Relaxed point defects in BiScO4 (I41md)

Each is one defect in a periodic cell, named by the atoms that it adds and removes. Nearby atoms may have rearranged, and its site needn't be the most stable one. Unless it was free, the lattice is the bulk crystal's, which may come from another functional.

One O vacancy (Bi8O31Sc8, charge +2), loosely relaxed in r2SCAN+rVV10:
47
Lattice="0 6.8475 -6.5776 6.8475 0 -6.5776 -6.8475 0 -6.5776" pbc="T T T"
O 0.021 4.708 -16.458
Sc 0.012 6.642 -16.499
Sc -0.005 3.333 -14.906
Bi -3.436 6.843 -14.764
Bi 3.437 6.837 -14.762
O 0.024 4.834 -13.36
O -3.447 5.472 -13.205
O 3.43 5.469 -13.204
Bi -0.007 0.09 -13.057
O -0.031 2.199 -13.146
Bi -0.009 3.692 -11.671
O -1.322 6.748 -11.587
Sc -3.415 6.831 -11.595
O 1.324 6.788 -11.592
Sc 3.417 6.834 -11.594
O -1.336 0.122 -11.464
O 1.337 0.141 -11.471
O -2.066 3.344 -11.506
O 2.054 3.316 -11.504
O -4.721 3.403 -11.514
O 4.713 3.447 -11.513
Sc 0.008 6.839 -9.955
O -3.5 1.282 -9.883
O 3.524 1.284 -9.881
O 0.004 4.685 -9.907
O -3.429 5.527 -9.877
O 3.382 5.528 -9.875
Bi -3.426 3.401 -9.818
Bi 3.421 3.406 -9.819
O -1.297 0.138 -8.291
O 1.298 0.155 -8.29
O -2.01 3.337 -8.297
O 2.003 3.328 -8.294
O 4.762 3.414 -8.251
O -4.77 3.379 -8.249
O -1.268 6.752 -8.198
O 1.268 6.797 -8.191
Sc -0.003 3.721 -8.117
Sc -3.402 3.389 -6.674
Sc 3.401 3.39 -6.669
Bi -0.003 0.112 -6.599
O -3.407 1.329 -6.606
O 3.435 1.33 -6.613
O -0.022 2.214 -6.613
O 0.016 4.811 -6.435
Bi -0.005 3.376 -4.873
O -0.023 2.015 -3.337

One O vacancy (Bi8O31Sc8, charge +1, atomic moments summing to 0.9 μB), loosely relaxed in r2SCAN+rVV10:
47
Lattice="0 6.8475 -6.5776 6.8475 0 -6.5776 -6.8475 0 -6.5776" pbc="T T T"
O 0.008 4.719 -16.472
Sc -0.001 6.652 -16.51
Sc -0.001 3.381 -14.882
Bi -3.437 6.84 -14.767
Bi 3.432 6.84 -14.771
O 0.009 4.796 -13.276
O -0.016 2.129 -13.25
O -3.452 5.479 -13.201
O 3.44 5.483 -13.203
Bi -0.004 0.074 -13.086
Bi -0.003 3.554 -11.586
Sc -3.419 6.842 -11.591
O -1.335 6.798 -11.573
O 1.334 6.82 -11.584
Sc 3.418 6.845 -11.592
O -1.334 0.132 -11.475
O 1.329 0.151 -11.478
O -4.76 3.413 -11.524
O -2.172 3.362 -11.511
O 2.169 3.36 -11.507
O 4.756 3.439 -11.522
O -3.511 1.287 -9.874
O 3.524 1.289 -9.879
O -3.451 5.533 -9.881
O 3.423 5.535 -9.876
Sc 0.009 6.838 -9.95
Bi -3.441 3.411 -9.831
Bi 3.437 3.411 -9.83
O 0.009 4.753 -9.847
O -1.299 0.113 -8.29
O 1.293 0.139 -8.291
O -2.01 3.339 -8.31
O 2.005 3.304 -8.311
O -4.759 3.413 -8.247
O 4.757 3.433 -8.247
O -1.289 6.754 -8.213
O 1.286 6.766 -8.203
Sc -0.002 3.716 -8.133
Sc -3.382 3.399 -6.669
Sc 3.378 3.396 -6.67
Bi -0.004 0.063 -6.585
O -3.41 1.333 -6.615
O 3.431 1.332 -6.618
O -0.016 2.179 -6.622
O 0.002 4.802 -6.445
Bi 0 3.355 -4.878
O -0.012 2.033 -3.305

One Sc vacancy (Bi8O32Sc7, charge -3), loosely relaxed in r2SCAN+rVV10:
47
Lattice="0 6.8475 -6.5776 6.8475 0 -6.5776 -6.8475 0 -6.5776" pbc="T T T"
O -1.471 6.8 -18.265
O 0.016 4.754 -16.49
Sc -0.002 3.499 -14.918
O -1.332 6.812 -14.787
O -0.021 2.146 -13.193
O -3.405 5.475 -13.174
O 3.355 5.476 -13.183
O 0.008 4.704 -13.135
Bi 0.002 0.005 -13.034
O 1.467 0.044 -11.684
O -1.338 6.844 -11.56
Sc 3.436 6.847 -11.568
O -4.711 3.397 -11.517
Bi -0.002 3.386 -11.456
O 2.136 3.436 -11.518
O 4.706 3.422 -11.519
O -2.141 3.462 -11.519
O -3.463 1.313 -9.861
O 3.49 1.315 -9.863
O -0.027 2.1 -9.918
O 0.006 4.795 -9.897
O -3.388 5.543 -9.86
O 3.355 5.542 -9.86
Bi -3.425 3.429 -9.829
Bi 3.421 3.428 -9.829
O -4.771 3.411 -8.253
O -2.081 3.441 -8.251
Sc -0.002 3.351 -8.34
O 2.077 3.417 -8.255
O 4.766 3.431 -8.254
Bi -3.405 0.003 -8.154
O 1.327 0.05 -8.207
Bi 3.399 0.008 -8.158
O -1.316 6.843 -8.219
Bi -0.004 0.006 -6.595
O -3.362 1.381 -6.602
O 3.405 1.378 -6.592
O -0.011 2.154 -6.556
Sc -3.428 3.428 -6.648
Sc 3.42 3.428 -6.648
O 0.02 4.711 -6.619
Sc -3.441 0.005 -4.991
O 1.333 0.009 -4.984
Bi -0.003 3.476 -4.879
Sc -0.002 0.005 -3.367
O -0.01 2.061 -3.325
O 1.311 0.016 -1.645

One Sc vacancy (Bi8O32Sc7, charge -2, atomic moments summing to 0.8 μB), loosely relaxed in r2SCAN+rVV10:
47
Lattice="0 6.8475 -6.5776 6.8475 0 -6.5776 -6.8475 0 -6.5776" pbc="T T T"
O -1.455 6.808 -18.241
O -0.015 4.772 -16.499
Sc -0.007 3.491 -14.904
O -1.334 6.815 -14.793
O -0.011 2.138 -13.184
O -3.426 5.487 -13.162
O 3.384 5.479 -13.179
Bi -0.005 0.003 -13.061
O -0.002 4.707 -13.143
O 1.451 0.03 -11.662
O 1.33 6.847 -11.566
Sc 3.41 6.845 -11.563
O -4.717 3.413 -11.516
O -2.137 3.445 -11.516
Bi 0 3.405 -11.466
O 2.134 3.445 -11.519
O 4.708 3.414 -11.52
O -3.476 1.314 -9.866
O 3.481 1.315 -9.861
O 0.014 2.077 -9.931
O -0.011 4.785 -9.891
O -3.374 5.545 -9.864
O 3.36 5.544 -9.859
Bi -3.427 3.43 -9.83
Bi 3.422 3.43 -9.831
O -4.776 3.438 -8.257
O -2.075 3.413 -8.259
Sc 0.002 3.355 -8.327
O 2.076 3.421 -8.254
O 4.765 3.433 -8.252
Bi -3.406 0.011 -8.16
O 1.329 0.047 -8.216
Bi 3.4 0.004 -8.16
Sc -3.426 3.428 -6.652
Bi -0.002 0.005 -6.603
O -3.389 1.378 -6.598
O 3.42 1.372 -6.582
O -0.001 2.15 -6.562
Sc 3.42 3.428 -6.643
O 0.008 4.716 -6.61
Sc -3.411 0.012 -4.984
O -1.333 0.005 -4.988
Bi -0.006 3.457 -4.886
Sc -0.001 0.003 -3.371
O 0.006 2.068 -3.318
O -1.316 0.007 -1.646
O 1.309 0.003 -1.645

One Bi vacancy (Bi7O32Sc8, charge -5), loosely relaxed in r2SCAN+rVV10:
47
Lattice="0 6.8475 -6.5776 6.8475 0 -6.5776 -6.8475 0 -6.5776" pbc="T T T"
O -1.458 6.789 -17.933
Sc -0.002 6.844 -16.686
O 0.026 4.736 -16.397
Sc 0.002 3.275 -14.831
O -1.34 6.831 -14.812
Bi 3.472 6.841 -14.769
O 0.001 4.734 -13.174
O -3.401 5.473 -13.197
O 3.37 5.467 -13.199
O -0.008 2.151 -13.139
Bi 0.001 6.844 -13.109
Sc 3.53 6.839 -11.598
Bi 0.002 3.315 -11.498
O -4.713 3.401 -11.518
O -2.135 3.439 -11.518
O 2.136 3.412 -11.515
O 4.71 3.427 -11.515
O -1.357 6.845 -11.54
O 1.458 0.059 -11.353
O 0.014 4.741 -9.974
O -3.376 1.345 -9.89
O 3.474 1.345 -9.88
O -3.469 5.498 -9.892
O 3.378 5.498 -9.883
Sc 0 6.844 -9.874
O -0.029 2.106 -9.817
Bi -3.424 3.422 -9.833
Bi 3.422 3.422 -9.828
O -1.379 6.799 -8.406
Sc -0.003 3.57 -8.253
Bi -3.474 0 -8.192
O 1.339 0.007 -8.235
O -4.766 3.367 -8.244
O 2.077 3.446 -8.243
O 4.77 3.399 -8.244
O -2.083 3.479 -8.244
O -3.369 1.374 -6.623
O 3.399 1.369 -6.621
O -0.004 2.108 -6.599
Sc -3.425 3.42 -6.64
Sc 3.424 3.42 -6.642
O 0.01 4.692 -6.56
Sc -3.531 0.005 -5.02
O 1.358 0 -4.964
Bi -0.003 3.523 -4.921
O -0.012 2.101 -3.395
O 1.378 0.043 -1.83

One Bi vacancy (Bi7O32Sc8, charge -4, atomic moments summing to 0.8 μB), loosely relaxed in r2SCAN+rVV10:
47
Lattice="0 6.8475 -6.5776 6.8475 0 -6.5776 -6.8475 0 -6.5776" pbc="T T T"
O -1.421 6.782 -17.938
Sc -0.004 6.845 -16.604
O 0.03 4.741 -16.397
Sc 0.002 3.272 -14.825
O -1.345 6.832 -14.806
Bi 3.475 6.839 -14.782
O 0.003 4.744 -13.174
O -3.404 5.482 -13.192
O 3.37 5.477 -13.195
O -0.007 2.152 -13.123
Bi 0.001 6.845 -13.11
Sc -3.446 6.846 -11.621
Sc 3.45 6.844 -11.62
Bi 0.003 3.332 -11.492
O -4.713 3.382 -11.518
O 2.136 3.428 -11.516
O 4.71 3.41 -11.517
O -2.136 3.458 -11.519
O -1.357 6.842 -11.534
O 1.423 0.068 -11.356
O 0.02 4.747 -9.966
O -3.346 1.33 -9.915
O 3.399 1.327 -9.905
O -3.502 5.513 -9.917
O 3.449 5.514 -9.906
Sc 0.001 6.845 -9.856
O -0.032 2.101 -9.817
Bi -3.424 3.422 -9.838
Bi 3.423 3.421 -9.836
O -1.382 6.801 -8.397
O -4.763 3.355 -8.252
O 4.766 3.382 -8.25
O -2.085 3.489 -8.252
O 2.081 3.461 -8.25
Bi -3.477 0.001 -8.205
O 1.343 0.006 -8.231
Sc -0.003 3.574 -8.247
O -3.37 1.363 -6.618
O 3.401 1.359 -6.615
O -0.002 2.098 -6.598
Sc -3.425 3.42 -6.643
Sc 3.423 3.42 -6.647
O 0.009 4.692 -6.543
O 1.359 0.001 -4.956
Bi -0.004 3.509 -4.915
O -0.02 2.096 -3.388
O 1.38 0.041 -1.817

One interstitial O atom (Bi8O33Sc8, charge -2), loosely relaxed in r2SCAN+rVV10:
49
Lattice="0 6.8475 -6.5776 6.8475 0 -6.5776 -6.8475 0 -6.5776" pbc="T T T"
Sc 0.142 6.831 -16.497
O -0.273 4.789 -16.443
O 2.084 6.018 -16.43
Sc 0.01 3.424 -14.881
Bi 3.298 6.761 -14.874
O 0.069 2.195 -13.189
O -0.029 4.774 -13.164
O -3.415 5.467 -13.192
O 3.448 5.478 -13.228
O 1.247 0.055 -11.725
O -2.083 3.242 -11.582
O -1.394 0.056 -11.512
Bi 0.029 3.449 -11.485
O 2.146 3.482 -11.524
O 4.733 3.45 -11.547
O -4.685 3.584 -11.485
Sc -3.549 6.682 -11.476
O 1.289 6.809 -11.508
O -3.511 1.342 -9.884
O 3.465 1.359 -9.914
O 0.078 2.081 -9.938
O 0.074 4.751 -9.875
O -2.517 5.417 -9.854
O 3.409 5.563 -9.871
Sc -0.104 6.829 -9.933
Bi 3.467 3.446 -9.832
Bi -3.309 3.476 -9.823
Sc 0.04 3.351 -8.287
O 2.097 3.441 -8.261
O -4.74 3.534 -8.295
O 1.243 6.843 -8.271
Bi -3.478 0.024 -8.166
O -1.363 0.047 -8.239
O -2.031 3.19 -8.191
O 4.789 3.397 -8.225
O 1.15 0.331 -8.05
O 3.364 1.298 -6.671
Sc -3.42 3.374 -6.653
Sc 3.419 3.366 -6.662
Bi 6.705 0.054 -6.593
O -3.526 1.318 -6.553
O -0.054 4.762 -6.623
Bi -0.11 0.067 -6.484
O 0.064 2.205 -6.494
Sc 3.38 0.018 -5.036
O -1.441 0.123 -4.965
Bi 0.013 3.515 -4.879
O 0.043 2.104 -3.341
O -1.379 0.234 -1.655

One interstitial O atom (Bi8O33Sc8, charge -1, atomic moments summing to 0.9 μB), loosely relaxed in r2SCAN+rVV10:
49
Lattice="0 6.8475 -6.5776 6.8475 0 -6.5776 -6.8475 0 -6.5776" pbc="T T T"
O 1.296 6.843 -18.231
O -0.153 4.803 -16.444
O 2.346 5.737 -16.255
Sc -0.006 3.425 -14.876
O 0.047 2.165 -13.183
O -0.079 4.771 -13.166
O -3.368 5.496 -13.201
O 3.437 5.501 -13.218
O -2.118 3.165 -11.564
O -1.369 0.047 -11.5
Bi -0.021 3.44 -11.487
O 2.107 3.493 -11.527
O 4.705 3.47 -11.519
O -4.722 3.565 -11.517
Sc -3.491 6.734 -11.516
O 1.303 6.817 -11.539
O -2.508 5.4 -10.137
Sc 0.137 0.001 -9.926
O -3.521 1.334 -9.877
O 3.379 1.335 -9.894
O 0.086 2.089 -9.929
O -0.016 4.783 -9.899
O 3.395 5.572 -9.856
Bi -3.401 3.481 -9.837
Bi 3.411 3.451 -9.833
O -1.343 0.064 -8.257
O -4.77 3.399 -8.257
Sc 0.002 3.391 -8.298
O 4.765 3.371 -8.261
Bi -3.464 0.048 -8.17
Bi 3.329 0.022 -8.199
O -2.073 3.301 -8.236
O 2.07 3.467 -8.247
O 1.243 6.84 -8.239
O 1.185 0.314 -8.099
Sc -3.432 3.397 -6.653
Sc 3.43 3.417 -6.66
Bi 6.75 0.04 -6.559
O -3.491 1.333 -6.552
O 3.37 1.348 -6.608
O -0.072 4.763 -6.609
Bi -0.093 0.069 -6.511
O 0.007 2.207 -6.538
Sc 3.395 0.015 -5.001
O -1.399 0.22 -4.971
Bi -0.016 3.494 -4.886
Sc -0.054 0.023 -3.368
O 0.04 2.111 -3.339
O -1.371 0.137 -1.656

One interstitial Sc atom (Bi8O32Sc9, charge +3), loosely relaxed in r2SCAN+rVV10:
49
Lattice="0 6.8475 -6.5776 6.8475 0 -6.5776 -6.8475 0 -6.5776" pbc="T T T"
O -1.314 6.709 -17.866
O 0.265 4.692 -16.495
Sc -1.663 5.215 -16.455
O -1.325 6.695 -14.995
Sc 0.101 3.182 -14.829
O 1.336 6.835 -14.663
Bi 3.454 6.763 -14.713
Sc -3.247 3.463 -13.283
O -3.34 5.518 -13.259
O -0.145 4.636 -13.245
Bi -0.139 6.755 -13.166
O -0.278 2.042 -13.113
O 3.526 5.528 -13.072
Bi 6.689 6.764 -13.079
O 1.405 0.015 -11.758
O 2.054 3.342 -11.664
O -4.675 3.275 -11.613
Sc -3.37 6.768 -11.606
Bi -0.075 3.424 -11.502
O -2.168 3.494 -11.453
O -1.347 6.705 -11.482
O 4.731 3.629 -11.303
Sc 0.575 0.164 -9.955
Sc 0.1 6.757 -9.967
O 3.106 1.186 -9.865
O 0.132 2.095 -9.908
O 0.181 4.718 -9.921
O -3.668 5.552 -9.863
O 3.155 5.566 -9.868
O -3.492 1.327 -9.846
Bi 3.04 3.277 -9.842
Bi -3.527 3.451 -9.816
O 4.743 3.604 -8.538
Sc -0.067 3.434 -8.293
O -2.1 3.537 -8.337
O -1.306 6.721 -8.292
Bi -3.568 0.127 -8.127
O -4.743 3.322 -8.131
O 2.018 3.377 -8.088
O 3.638 1.377 -6.68
O -0.252 2.036 -6.654
Sc -3.252 3.464 -6.605
O -3.199 1.381 -6.543
O -0.108 4.647 -6.537
O 1.292 0.072 -5.093
Sc 3.294 0.189 -5.038
Bi 0.089 3.236 -4.959
O 0.03 1.992 -3.34
O 1.201 0.112 -1.57

One interstitial Bi atom (Bi9O32Sc8, charge +5), loosely relaxed in r2SCAN+rVV10:
49
Lattice="0 6.8475 -6.5776 6.8475 0 -6.5776 -6.8475 0 -6.5776" pbc="T T T"
O -1.279 6.773 -17.82
O 0.293 4.662 -16.503
Bi -1.696 5.169 -16.478
O -1.323 6.724 -15.032
Sc 0.136 3.033 -14.795
Bi 3.488 6.752 -14.694
O 1.366 6.741 -14.64
Sc -3.244 3.529 -13.273
O -0.229 4.568 -13.301
O -3.27 5.58 -13.312
Bi -0.105 6.681 -13.172
O -0.309 1.985 -13.064
Bi 6.723 6.711 -13.087
O 3.594 5.599 -12.996
O -5.398 6.786 -11.8
O 2.034 3.406 -11.713
O -4.665 3.225 -11.617
Sc -3.321 6.778 -11.607
Bi -0.109 3.426 -11.514
O -1.313 6.622 -11.49
O -2.187 3.508 -11.43
O 4.754 3.593 -11.296
Sc 0.728 0.175 -9.958
Sc 0.11 6.726 -9.974
O 3.006 1.152 -9.857
O 0.325 2.13 -9.908
O 0.27 4.691 -9.924
O -3.713 5.576 -9.863
O 3.124 5.596 -9.873
O -3.443 1.367 -9.827
Bi 2.778 3.224 -9.809
Bi -3.555 3.487 -9.805
O 4.658 3.551 -8.604
Sc -0.128 3.432 -8.285
O -2.126 3.609 -8.343
O -1.278 6.691 -8.294
Bi -3.584 0.254 -8.081
O -4.747 3.31 -8.112
O 1.958 3.474 -7.986
O 3.64 1.444 -6.746
O -0.28 1.963 -6.715
Sc -3.244 3.539 -6.587
O -3.161 1.45 -6.48
O -0.178 4.6 -6.508
O 1.298 0.115 -5.093
Sc 3.272 0.348 -5.07
Bi 0.112 3.114 -5.02
O 0.013 1.965 -3.357
O 1.199 0.216 -1.578

O in place of one Sc atom (Bi8O33Sc7, charge +1), loosely relaxed in r2SCAN+rVV10:
48
Lattice="0 6.8475 -6.5776 6.8475 0 -6.5776 -6.8475 0 -6.5776" pbc="T T T"
O 1.399 6.764 -18.169
O -1.232 6.452 -17.949
O -0.313 6.289 -16.909
O -0.225 4.983 -16.583
Sc 0 3.328 -14.758
O -1.328 6.794 -14.79
Sc 3.404 3.473 -13.219
O -3.499 5.546 -13.171
Bi -6.727 6.816 -13.191
Bi 0.028 6.791 -13.21
O -0.072 2.067 -13.119
O 0.056 4.665 -13.119
O 3.508 5.543 -13.12
O 4.736 3.436 -11.522
O -4.777 3.488 -11.49
O 2.137 3.452 -11.496
O -2.151 3.554 -11.509
Bi -0.008 3.419 -11.419
O -0.056 2.039 -9.96
O -3.408 1.352 -9.881
O 0.01 4.815 -9.861
O 3.573 1.336 -9.829
Bi -3.412 3.476 -9.814
Bi 3.426 3.45 -9.813
O -3.348 5.597 -9.83
O 3.386 5.573 -9.847
Sc -0.007 3.312 -8.368
O -4.807 3.527 -8.273
O 4.802 3.549 -8.253
O 1.347 0.009 -8.222
Bi -3.393 0.066 -8.173
O -2.095 3.407 -8.227
O 2.085 3.372 -8.237
Bi 3.414 0.046 -8.126
O 0.003 2.075 -6.657
O -3.512 1.387 -6.578
Sc 3.429 3.459 -6.632
O 0.025 4.704 -6.628
O 3.576 1.375 -6.513
Sc -3.365 0.041 -4.956
O -1.317 0.026 -5.041
O 1.321 0.057 -4.976
Bi -0.018 3.321 -5.026
Sc 3.317 0.011 -4.944
Sc -0.049 0.001 -3.391
O -0.026 2.188 -3.322
O 1.333 0.104 -1.73
O -1.275 0.032 -1.601

O in place of one Sc atom (Bi8O33Sc7, charge -1), loosely relaxed in r2SCAN+rVV10:
48
Lattice="0 6.8475 -6.5776 6.8475 0 -6.5776 -6.8475 0 -6.5776" pbc="T T T"
O -1.297 6.572 -18.017
O -0.434 6.236 -16.927
O -0.52 4.864 -16.639
Sc -0.022 3.398 -14.785
O 1.359 6.777 -14.761
O -1.308 6.845 -14.749
O -0.063 2.123 -13.158
O -3.406 5.505 -13.171
Bi 0.016 6.82 -13.173
O 0.022 4.69 -13.105
O 3.502 5.517 -13.115
Bi -6.715 6.838 -13.13
O 1.5 0.114 -11.698
O 4.704 3.305 -11.539
O -4.745 3.501 -11.478
O -2.136 3.496 -11.513
O 2.135 3.469 -11.506
Bi 0.003 3.404 -11.423
O -3.41 1.335 -9.87
O -0.053 2.078 -9.924
O 0.009 4.823 -9.875
O 3.408 5.548 -9.854
O 3.519 1.316 -9.824
Bi 3.436 3.426 -9.823
Bi -3.4 3.458 -9.819
O -3.335 5.577 -9.844
Sc 0.003 3.347 -8.357
O -4.808 3.536 -8.283
Bi -3.368 0.022 -8.158
O 2.092 3.399 -8.249
O -2.08 3.457 -8.23
O 4.779 3.455 -8.234
Bi 3.427 0.017 -8.13
O -3.393 1.406 -6.631
O 0.069 2.1 -6.631
Sc -3.445 3.449 -6.65
Sc 3.421 3.453 -6.631
O 0.021 4.715 -6.617
O 3.534 1.36 -6.516
Sc -3.395 0.045 -4.988
O 1.338 0.047 -4.958
O -1.307 0.063 -4.985
Bi -0.011 3.359 -4.992
Sc 3.341 0.001 -4.944
Sc -0.031 0.013 -3.364
O 0.006 2.176 -3.293
O 1.355 0.065 -1.714
O -1.272 0.047 -1.598

O in place of one Sc atom (Bi8O33Sc7, charge -3, atomic moments summing to 1.7 μB), loosely relaxed in r2SCAN+rVV10:
48
Lattice="0 6.8475 -6.5776 6.8475 0 -6.5776 -6.8475 0 -6.5776" pbc="T T T"
Bi -0.004 6.797 -19.664
O -1.447 6.777 -18.267
O -0.054 6.173 -16.422
O -0.079 4.929 -16.249
Sc -0.004 3.203 -14.786
O 1.374 6.829 -14.727
Sc 3.382 3.454 -13.219
O -0.045 4.682 -13.194
O -3.318 5.501 -13.206
O 3.437 5.499 -13.202
Bi -0.005 6.818 -13.168
O 0.076 2.085 -13.11
O -5.4 6.591 -11.707
Sc -3.446 6.824 -11.569
Sc 3.435 6.832 -11.566
O -2.097 3.438 -11.532
O 4.656 3.428 -11.488
O -4.655 3.539 -11.488
O 2.099 3.584 -11.529
O 1.332 6.81 -11.544
Bi 0.002 3.449 -11.447
O 0.086 2.09 -9.977
O -3.493 1.326 -9.89
O 3.41 1.325 -9.889
O -0.062 4.82 -9.862
Bi -3.405 3.438 -9.833
Bi 3.39 3.44 -9.83
O -3.338 5.56 -9.831
O 3.447 5.563 -9.831
Sc -0.007 3.282 -8.372
O 4.79 3.418 -8.266
O -4.803 3.473 -8.27
Bi -3.43 0.059 -8.156
Bi 3.432 0.057 -8.158
O -2.102 3.346 -8.234
O 2.085 3.444 -8.233
O -1.378 0.212 -8.136
O -0.073 4.76 -6.886
O 0.081 2.07 -6.655
O 3.401 1.399 -6.556
Sc 3.458 3.457 -6.643
O -3.516 1.395 -6.542
Bi 0.003 3.451 -5.056
O -1.341 0.038 -4.976
Sc -0.007 0.038 -3.374
O 0.021 2.134 -3.31
O 1.311 0.072 -1.673
O -1.305 0.209 -1.664

O in place of one Sc atom (Bi8O33Sc7, charge -2, atomic moments summing to 0.9 μB), loosely relaxed in r2SCAN+rVV10:
48
Lattice="0 6.8475 -6.5776 6.8475 0 -6.5776 -6.8475 0 -6.5776" pbc="T T T"
Bi -0.004 6.808 -19.639
O -0.008 6.132 -16.484
O -0.016 4.862 -16.357
Sc -0.004 3.231 -14.77
O -0.022 4.67 -13.164
O -3.345 5.512 -13.207
O 3.39 5.508 -13.206
Bi -0.004 6.804 -13.173
O 0.023 2.098 -13.106
O -5.388 6.678 -11.702
O 5.39 6.751 -11.683
Sc -3.429 6.845 -11.567
O 1.324 6.837 -11.558
O -4.71 3.511 -11.502
O -2.127 3.48 -11.516
O 2.118 3.529 -11.523
O 4.705 3.489 -11.495
Bi -0.004 3.435 -11.435
O 0.038 2.071 -9.967
O -3.492 1.343 -9.882
O 3.459 1.342 -9.88
O -0.025 4.809 -9.859
Bi -3.421 3.452 -9.827
Bi 3.402 3.455 -9.828
O -3.376 5.567 -9.838
O 3.395 5.571 -9.835
Sc -0.008 3.282 -8.369
O 4.794 3.447 -8.274
O -4.805 3.455 -8.265
O 1.359 0.034 -8.17
Bi -3.429 0.064 -8.158
O -1.365 0.124 -8.158
Bi 3.425 0.06 -8.156
O -2.098 3.391 -8.247
O 2.082 3.431 -8.24
O -0.025 4.704 -6.746
O -3.46 1.405 -6.563
O 3.42 1.408 -6.568
O 0.034 2.075 -6.639
Sc -3.447 3.464 -6.646
Sc 3.448 3.467 -6.647
O -1.33 0.032 -4.979
Sc 3.422 0 -4.99
Bi -0.002 3.398 -5.037
Sc 0.001 0.012 -3.374
O 0.01 2.151 -3.336
O -1.297 0.135 -1.653
O 1.297 0.091 -1.655

O in place of one Bi atom (Bi7O33Sc8, charge -1), loosely relaxed in r2SCAN+rVV10:
48
Lattice="0 6.8475 -6.5776 6.8475 0 -6.5776 -6.8475 0 -6.5776" pbc="T T T"
O 0 6.812 -19.039
O -1.092 6.83 -18.238
O 1.091 6.821 -18.237
O 0.006 4.794 -16.477
Sc -0.003 6.836 -16.288
Sc 0.002 3.309 -14.841
Bi -3.478 6.826 -14.808
Bi 3.474 6.834 -14.81
O -1.33 6.834 -14.736
O 1.326 6.841 -14.738
O 0.008 4.749 -13.18
O -3.396 5.482 -13.198
O 3.393 5.483 -13.198
O 0.01 2.166 -13.12
Bi -0.002 6.837 -13.052
Sc -3.343 6.832 -11.64
Sc 3.343 6.826 -11.64
O -4.725 3.324 -11.535
O 4.722 3.345 -11.535
Bi 0.001 3.395 -11.491
O -2.124 3.487 -11.539
O 2.129 3.473 -11.535
O -1.358 6.835 -11.488
O 1.357 6.837 -11.49
O -3.177 1.283 -9.963
O 3.216 1.29 -9.955
O -3.672 5.532 -9.965
O 3.633 5.527 -9.954
O -0.005 2.028 -9.9
Bi -3.421 3.409 -9.868
Bi 3.425 3.408 -9.866
O 0.006 4.734 -9.938
Sc 0 6.831 -9.781
O -1.387 6.804 -8.363
O -4.764 3.331 -8.287
O 4.764 3.338 -8.286
O -2.079 3.484 -8.287
Sc -0.001 3.513 -8.273
O 2.083 3.476 -8.287
Sc -3.424 3.403 -6.671
Sc 3.422 3.404 -6.669
O -3.393 1.328 -6.618
O 3.401 1.328 -6.618
O -0.006 2.082 -6.601
O 0.003 4.657 -6.529
Bi -0.001 3.42 -4.903
O -0.005 2.08 -3.35
O 1.384 0 -1.783

O in place of one Bi atom (Bi7O33Sc8, charge -3), loosely relaxed in r2SCAN+rVV10:
48
Lattice="0 6.8475 -6.5776 6.8475 0 -6.5776 -6.8475 0 -6.5776" pbc="T T T"
O -1.467 6.461 -17.857
Sc -0.113 6.804 -16.596
O 0.093 4.75 -16.24
Sc -0.02 3.185 -14.797
O -3.375 5.487 -13.253
O 3.349 5.482 -13.256
O -0.023 4.793 -13.231
O -0.04 2.149 -13.058
O -6.352 6.276 -12.829
O -5.549 6.53 -11.673
Sc -3.357 6.777 -11.638
O -1.348 6.825 -11.55
Sc 3.5 6.776 -11.597
O -4.736 3.366 -11.489
O 4.678 3.445 -11.512
Bi -0.027 3.457 -11.539
O 2.103 3.492 -11.529
O -2.16 3.566 -11.514
O 1.352 6.845 -11.541
O 3.236 1.304 -9.992
O -0.014 2.062 -9.958
O -3.248 1.35 -9.944
O 0.006 4.735 -9.907
O -3.581 5.538 -9.903
Bi -3.442 3.435 -9.825
Bi 3.368 3.41 -9.832
O 3.263 5.502 -9.837
Sc -0.018 3.309 -8.382
O 4.726 3.324 -8.266
Bi -3.471 0.061 -8.216
O -1.326 0.123 -8.221
O 1.318 0.13 -8.243
Bi 3.456 0.052 -8.211
O -4.77 3.285 -8.238
O 2.034 3.36 -8.237
O -2.07 3.471 -8.234
O -3.395 1.354 -6.558
O 3.423 1.353 -6.571
O -0.041 2.235 -6.561
Sc -3.462 3.423 -6.64
Sc 3.388 3.405 -6.639
Bi 0.03 0.057 -6.54
O 0.511 4.912 -6.526
Bi -0.037 3.572 -4.811
O -0.072 2.089 -3.386
Sc 0.01 0 -3.273
O -1.405 0.023 -1.86
O 1.393 0.224 -1.859

O in place of one Bi atom (Bi7O33Sc8, charge -2, atomic moments summing to 0.9 μB), loosely relaxed in r2SCAN+rVV10:
48
Lattice="0 6.8475 -6.5776 6.8475 0 -6.5776 -6.8475 0 -6.5776" pbc="T T T"
O 0 6.827 -19.01
O 1.125 6.822 -18.182
O -0.008 4.779 -16.457
Sc -0.002 6.833 -16.317
Sc 0 3.315 -14.846
Bi -3.476 6.828 -14.806
O -1.34 6.841 -14.758
O 1.338 6.82 -14.76
Bi 3.473 6.833 -14.806
O -0.012 4.77 -13.174
O -3.382 5.478 -13.199
O 3.4 5.479 -13.202
O 0.016 2.228 -13.14
Bi 0 6.832 -13.053
O -1.126 0.004 -11.605
Sc -3.363 6.832 -11.644
Sc 3.364 6.831 -11.644
O -4.717 3.341 -11.534
O 4.714 3.333 -11.536
Bi 0.006 3.377 -11.491
O -2.13 3.473 -11.536
O 2.134 3.481 -11.535
O -1.375 6.843 -11.488
O 1.376 6.822 -11.488
O -3.221 1.288 -9.958
O 3.213 1.289 -9.953
O -3.626 5.529 -9.959
O 3.636 5.528 -9.954
O 0.007 2.037 -9.877
Bi -3.423 3.409 -9.865
Bi 3.424 3.409 -9.864
O 0.002 4.737 -9.947
Sc 0.001 6.831 -9.797
O -1.387 6.812 -8.375
O 1.385 6.846 -8.373
O -4.762 3.342 -8.287
O 4.762 3.32 -8.283
O -2.084 3.475 -8.286
Sc 0.001 3.505 -8.269
O 2.086 3.496 -8.284
Sc -3.425 3.405 -6.67
Sc 3.422 3.406 -6.674
O -3.4 1.334 -6.625
O 3.383 1.334 -6.621
O 0.014 2.046 -6.598
O -0.007 4.588 -6.56
Bi -0.005 3.436 -4.912
O -0.002 2.078 -3.367
